Relaxed structures from a DFT study of one Cr atom on free-standing monolayer 1H-NbS2 with two S vacancies, one in each face and as close as they can be

They can include metastable forms and reference structures, such as a clean host or a free molecule. Learned potentials proposed many of the starting structures, and made any amorphous part.

A slab (CrNb16S30, net moment 1 μB), relaxed in rev-vdW-DF2:
47
Lattice="13.3287 0 0 -6.6643 11.543 0 0 0 17" pbc="T T F"
S -1.679 2.973 6.617
S 3.264 11.536 6.617
S 8.295 2.924 6.738
S 3.246 0.047 6.794
S 6.632 0.04 6.757
S 1.647 2.816 6.762
S 4.965 2.909 6.801
S -0.013 5.809 6.763
S 3.339 5.785 6.771
S 6.643 5.814 6.803
S 9.959 5.803 6.758
S -1.702 8.694 6.786
S 1.641 8.675 6.762
S 5.064 8.735 6.762
S 8.26 8.733 6.794
Nb 11.609 1.009 7.983
Nb 1.602 0.947 8.334
Nb 5.005 0.98 8.347
Nb 8.325 1.009 8.285
Nb 0.006 3.848 8.28
Nb 3.299 3.89 8.347
Nb 9.97 3.852 8.286
Nb 8.334 6.746 8.348
Nb -1.704 6.75 8.333
Nb 1.666 6.751 8.329
Nb 4.959 6.767 8.347
Nb 3.348 9.638 8.28
Nb -0.018 9.668 8.333
Nb 6.66 9.708 8.334
Nb 6.656 3.867 8.351
Nb -3.367 9.655 8.359
S 10.124 0.025 9.797
S -1.607 2.783 9.799
S 3.232 0.045 9.902
S 6.691 0.045 9.896
S 1.59 2.824 9.896
S 4.96 2.907 9.898
S 8.349 2.892 9.88
S 9.985 5.75 9.897
S -0.01 5.768 9.871
S 3.325 5.792 9.915
S 6.642 5.819 9.897
S -1.676 8.68 9.902
S 1.678 8.693 9.872
S 8.255 8.748 9.903
S 5.028 8.781 9.898
Cr 12.459 0.509 10.383

A slab (CrNb16S30, net moment 1 μB), relaxed in rev-vdW-DF2:
47
Lattice="13.3287 0 0 -6.6643 11.543 0 0 0 17" pbc="T T F"
S 3.271 0.042 6.748
S 6.679 0.028 6.71
S 10.058 0.033 6.741
S 1.671 2.81 6.744
S -1.629 2.884 6.692
S 4.985 2.886 6.732
S 8.351 2.903 6.733
S -3.323 5.779 6.716
S 3.362 5.772 6.713
S 6.684 5.787 6.738
S -4.988 8.693 6.691
S -1.633 8.675 6.747
S 5.056 8.703 6.74
S 0.029 5.794 6.753
S 1.714 8.687 6.755
Nb 11.736 0.982 8.195
Nb 6.721 9.677 8.199
Nb 1.623 0.936 8.302
Nb 5.052 0.971 8.298
Nb 8.306 0.989 8.28
Nb 0.032 3.834 8.293
Nb 6.651 3.836 8.292
Nb 3.351 3.889 8.299
Nb 10.028 3.864 8.281
Nb -1.674 6.734 8.303
Nb 1.73 6.743 8.303
Nb 5.003 6.714 8.282
Nb 8.366 6.752 8.282
Nb -3.325 9.648 8.292
Nb 3.37 9.639 8.324
Nb 0.036 9.669 8.302
S 3.271 0.026 9.847
S -1.598 2.82 9.827
S 8.36 2.909 9.838
S 0.026 5.784 9.848
S 6.695 5.791 9.834
S -5.025 8.751 9.828
S 6.689 0.032 9.882
S 10.068 0.061 9.896
S 1.656 2.817 9.853
S 4.985 2.884 9.862
S -3.328 5.774 9.871
S 3.37 5.778 9.883
S -1.643 8.677 9.851
S 1.703 8.681 9.87
S 5.087 8.698 9.903
Cr 5.566 10.921 10.309

A slab (CrNb16S30), relaxed in rev-vdW-DF2:
47
Lattice="13.3287 0 0 -6.6643 11.543 0 0 0 17" pbc="T T F"
S -1.679 3.173 6.717
S 3.251 11.359 6.853
S 1.651 2.814 6.969
S 8.246 2.902 6.974
S 0.03 5.818 7.035
S 9.93 5.874 7.013
S -3.282 11.497 6.975
S 0.033 11.536 7.046
S 4.954 2.898 7.086
S 3.351 5.721 7.133
S 6.62 5.81 7.122
S 1.707 8.614 7.094
S -1.647 8.679 7.056
S 8.233 8.77 7.136
S 5.099 8.74 7.187
Nb 11.411 1.24 8.022
Nb 1.732 0.881 8.452
Nb 8.398 1.012 8.53
Nb 0.003 3.838 8.506
Nb 9.93 3.89 8.477
Nb 5.027 0.951 8.595
Nb 6.655 3.834 8.638
Nb -1.676 6.74 8.596
Nb -3.317 9.597 8.628
Nb 0.039 9.613 8.629
Nb 3.254 3.761 8.655
Nb 1.665 6.695 8.666
Nb 4.964 6.72 8.714
Nb 8.32 6.767 8.655
Nb 3.359 9.6 8.666
Nb 6.718 9.682 8.816
Cr -0.483 0.963 9.937
S 10.422 0.086 10.033
S 11.619 2.907 9.992
S 3.29 0.008 10.123
S 6.763 0.018 10.142
S 8.362 2.875 10.125
S 9.99 5.736 10.141
S 1.391 2.58 10.213
S 4.963 2.849 10.183
S -0.026 5.699 10.153
S 3.306 5.676 10.23
S 6.664 5.764 10.215
S 1.715 8.647 10.222
S -1.641 8.653 10.187
S -4.99 8.69 10.27
S 5.053 8.692 10.283

A slab (CrNb16S30), relaxed in rev-vdW-DF2:
47
Lattice="13.3287 0 0 -6.6643 11.543 0 0 0 17" pbc="T T F"
S -1.66 3.072 6.757
S -4.832 8.571 6.756
S 6.689 0.018 6.936
S 8.316 2.868 6.93
S -3.319 5.777 6.881
S -0.017 5.772 6.911
S 3.354 5.791 6.934
S 6.643 5.777 6.923
S -1.675 8.648 6.915
S 1.54 8.586 6.886
S 3.222 0.018 6.956
S 1.626 2.777 6.962
S 4.97 2.871 6.961
S 5.044 8.85 6.981
S 3.528 11.488 6.98
Nb 1.544 0.894 8.5
Nb 4.988 0.931 8.5
Nb 8.365 0.978 8.5
Nb 11.414 1.567 8.5
Nb 0.031 3.895 8.501
Nb 3.299 3.874 8.5
Nb 6.669 3.865 8.5
Nb 9.906 3.942 8.5
Nb 1.629 6.646 8.5
Nb 8.379 6.607 8.5
Nb -1.68 6.732 8.5
Nb 5.026 6.749 8.5
Nb 7.062 9.096 8.499
Nb 3.048 9.46 8.5
Nb -3.287 9.627 8.5
Nb -0.092 9.641 8.5
Cr 5.21 10.699 8.5
S 3.222 0.018 10.044
S 1.625 2.777 10.039
S 4.97 2.871 10.039
S 5.044 8.851 10.019
S 3.528 11.488 10.019
S 6.69 0.018 10.064
S 8.316 2.868 10.071
S -3.319 5.778 10.119
S -0.016 5.772 10.09
S 3.354 5.791 10.067
S 6.643 5.777 10.077
S -1.675 8.648 10.086
S 1.54 8.586 10.114
S -1.66 3.072 10.244
S -4.833 8.572 10.243

A slab (CrNb16S30, net moment 3 μB), relaxed in rev-vdW-DF2:
47
Lattice="13.3287 0 0 -6.6643 11.543 0 0 0 17" pbc="T T F"
S -4.531 8.272 6.576
S -3.708 11.531 6.914
S 6.628 0.009 7.041
S 10.08 5.61 7.021
S 6.592 5.809 7.008
S -1.513 8.574 7.021
S 4.926 2.876 7.074
S 8.327 2.866 7.121
S 0.047 5.705 7.133
S 3.355 5.827 7.115
S 10.01 0.035 7.195
S 11.707 2.741 7.196
S 1.596 2.808 7.187
S 1.721 8.665 7.155
Nb 7.482 10.055 7.319
S 5.202 8.999 7.371
Nb 8.355 6.671 8.443
Nb -3.204 9.626 8.425
Nb 4.922 0.898 8.575
Nb 6.633 3.869 8.607
Nb -1.669 6.653 8.636
Nb -0.013 9.668 8.644
Nb 8.226 0.943 8.682
Nb -0.055 3.813 8.746
Nb 9.982 3.838 8.709
Nb 3.314 3.891 8.658
Nb 1.68 6.728 8.704
Nb 5.002 6.782 8.695
Nb 11.614 0.877 8.812
Nb 1.572 0.958 8.774
Nb 3.264 9.702 8.794
Cr 6.072 10.064 9.254
S 8.08 8.907 9.541
S 4.967 2.846 10.147
S 6.699 5.846 10.147
S -1.738 8.634 10.137
S 6.538 0.034 10.214
S 8.255 2.9 10.211
S 9.915 5.82 10.179
S -3.402 11.468 10.151
S 9.906 0.069 10.347
S 1.665 2.838 10.282
S 11.634 2.829 10.321
S -0.018 5.778 10.258
S 3.36 5.765 10.253
S 1.57 8.657 10.264
S 4.833 8.614 10.424

A slab (CrNb16S30), relaxed in rev-vdW-DF2:
47
Lattice="13.3287 0 0 -6.6643 11.543 0 0 0 17" pbc="T T F"
Cr -5.558 10.905 6.692
S 3.275 0.044 7.102
S 6.659 0.021 7.118
S 10.075 0.019 7.149
S 11.686 2.808 7.149
S 8.353 2.873 7.139
S -0.009 5.771 7.149
S 3.345 5.764 7.128
S 9.976 5.766 7.118
S -1.687 8.67 7.13
S 1.662 8.666 7.149
S 8.263 8.686 7.102
S 1.614 2.805 7.173
S 4.983 2.892 7.157
S 6.651 5.781 7.157
S 5.042 8.743 7.173
Nb 11.722 0.928 8.698
Nb 5.032 0.972 8.717
Nb 8.303 0.957 8.702
Nb -0.012 3.819 8.707
Nb 6.689 3.833 8.704
Nb 3.325 3.856 8.715
Nb 9.988 3.874 8.702
Nb -1.704 6.728 8.697
Nb 1.686 6.723 8.694
Nb 4.987 6.736 8.715
Nb 8.339 6.7 8.717
Nb -3.346 9.627 8.68
Nb 3.351 9.644 8.707
Nb -0.014 9.655 8.697
Nb 1.613 0.973 8.807
Nb 6.628 9.661 8.808
S -0.011 5.781 10.248
S -1.696 8.675 10.248
S 1.653 8.663 10.249
S 3.286 0.017 10.264
S 6.665 0.018 10.287
S 10.073 0.035 10.255
S 11.671 2.802 10.255
S 1.649 2.873 10.307
S 4.992 2.888 10.265
S 8.35 2.875 10.264
S 3.34 5.767 10.28
S 6.66 5.776 10.265
S 9.982 5.762 10.286
S 5.001 8.679 10.308
S 8.292 8.689 10.265

A slab (CrNb16S30, net moment 1 μB), relaxed in rev-vdW-DF2:
47
Lattice="13.3287 0 0 -6.6643 11.543 0 0 0 17" pbc="T T F"
S 6.654 0.01 6.721
S 1.645 2.832 6.742
S 11.654 2.842 6.741
S 4.985 2.884 6.744
S 8.314 2.88 6.734
S 3.338 5.766 6.72
S 6.646 5.804 6.736
S 9.97 5.768 6.715
S -1.676 8.642 6.75
S 5.058 8.713 6.747
S -3.367 11.538 6.695
S 3.341 11.532 6.692
S -0.012 5.736 6.758
S 1.652 8.642 6.756
S 8.255 8.709 6.753
Nb 1.638 0.904 8.205
Nb 11.667 0.914 8.193
Nb 4.991 0.942 8.286
Nb 8.326 0.95 8.285
Nb -0.007 3.826 8.326
Nb 3.337 3.871 8.287
Nb 6.664 3.887 8.297
Nb 9.947 3.875 8.283
Nb -1.699 6.7 8.305
Nb 1.678 6.695 8.307
Nb 4.962 6.722 8.304
Nb 8.338 6.703 8.302
Nb -3.362 9.621 8.296
Nb -0.015 9.645 8.307
Nb 3.352 9.621 8.295
Nb 6.657 9.69 8.306
S 4.987 2.871 9.837
S 8.315 2.869 9.845
S -3.434 11.54 9.833
S 3.416 11.539 9.83
S 6.657 0.017 9.873
S 1.663 2.807 9.91
S 11.634 2.819 9.894
S -0.013 5.747 9.873
S 3.336 5.757 9.884
S 6.647 5.805 9.866
S 9.973 5.756 9.884
S -1.682 8.648 9.856
S 1.659 8.651 9.851
S 5.044 8.724 9.858
S 8.269 8.718 9.851
Cr -0.029 1.281 10.308

A slab (CrNb16S30, net moment 2 μB), relaxed in rev-vdW-DF2:
47
Lattice="13.3287 0 0 -6.6643 11.543 0 0 0 17" pbc="T T F"
S -4.738 8.476 6.68
S 6.632 0.033 6.926
S 3.342 5.817 6.935
S 6.646 5.779 6.923
S -1.593 8.602 6.918
S 4.992 8.821 6.892
S -3.455 11.531 6.914
S 10.076 0.059 6.998
S 1.584 2.774 7.005
S 4.932 2.905 6.962
S 8.318 2.881 7.003
S -3.257 5.648 6.956
S 0.015 5.725 6.972
S 1.646 8.681 6.951
S 11.649 2.831 7.112
Cr 5.657 10.878 7.977
Nb 7.1 9.125 8.351
Nb 1.556 0.832 8.475
Nb 4.955 0.926 8.48
Nb 3.291 3.903 8.511
Nb 6.638 3.872 8.518
Nb 8.41 6.599 8.481
Nb -1.657 6.717 8.532
Nb 1.669 6.748 8.513
Nb 5.034 6.805 8.453
Nb -3.241 9.594 8.452
Nb -0.049 9.663 8.513
Nb 3.183 9.711 8.542
Nb 8.227 0.966 8.567
Nb -0.013 3.876 8.595
Nb 9.91 3.858 8.633
Nb 11.324 1.144 8.867
S 5.188 9.252 9.877
S 1.629 2.724 10.047
S 4.924 2.886 10.044
S 6.632 5.848 10.043
S -3.445 11.512 10.017
S 6.544 0.039 10.102
S 8.221 2.899 10.148
S -3.31 5.769 10.147
S 0.032 5.8 10.116
S 3.375 5.852 10.053
S -4.811 8.573 10.132
S -1.645 8.648 10.078
S 1.622 8.659 10.097
S 9.723 0.006 10.28
S -1.614 3.009 10.32

A slab (CrNb16S30), relaxed in rev-vdW-DF2:
47
Lattice="13.3287 0 0 -6.6643 11.543 0 0 0 17" pbc="T T F"
S -6.054 11.329 6.243
S -4.581 8.294 6.776
S 1.706 3.052 6.967
S 6.725 5.652 7.04
S 5.006 2.767 7.14
S -3.149 5.502 7.137
S 3.409 5.745 7.074
S -1.361 8.478 7.06
S 0.121 5.715 7.156
S 0.046 11.483 7.229
S 8.369 2.782 7.273
S 1.809 8.684 7.262
S 11.907 2.313 7.454
S 3.224 11.535 7.488
Cr 5.437 11.365 7.587
S 5.215 8.877 7.672
Nb 7.436 9.759 8.147
Nb 0.856 1.198 8.257
Nb 5.071 6.605 8.56
Nb 8.47 6.627 8.569
Nb -3.007 9.192 8.569
S -3.748 11.434 8.598
Nb 5.094 0.921 8.721
Nb 3.339 3.817 8.657
Nb 6.701 3.792 8.717
Nb -1.579 6.553 8.719
Nb 1.795 6.712 8.748
Nb 10.033 3.748 8.839
Nb 0.071 3.934 8.772
Nb 0.066 9.559 8.808
Nb 8.202 0.953 8.964
Nb 3.226 9.635 8.959
Nb 11.18 1.132 9.56
S 6.345 11.167 9.863
S 1.684 2.7 10.133
S -4.902 8.571 10.065
S 3.48 5.738 10.227
S 6.705 5.825 10.165
S 4.958 2.799 10.251
S -3.307 5.728 10.274
S 0.135 5.746 10.348
S -1.589 8.502 10.326
S 8.263 2.949 10.417
S 1.673 8.526 10.43
S -0.186 11.465 10.422
S -1.6 3.122 10.637
S 2.964 11.356 10.757
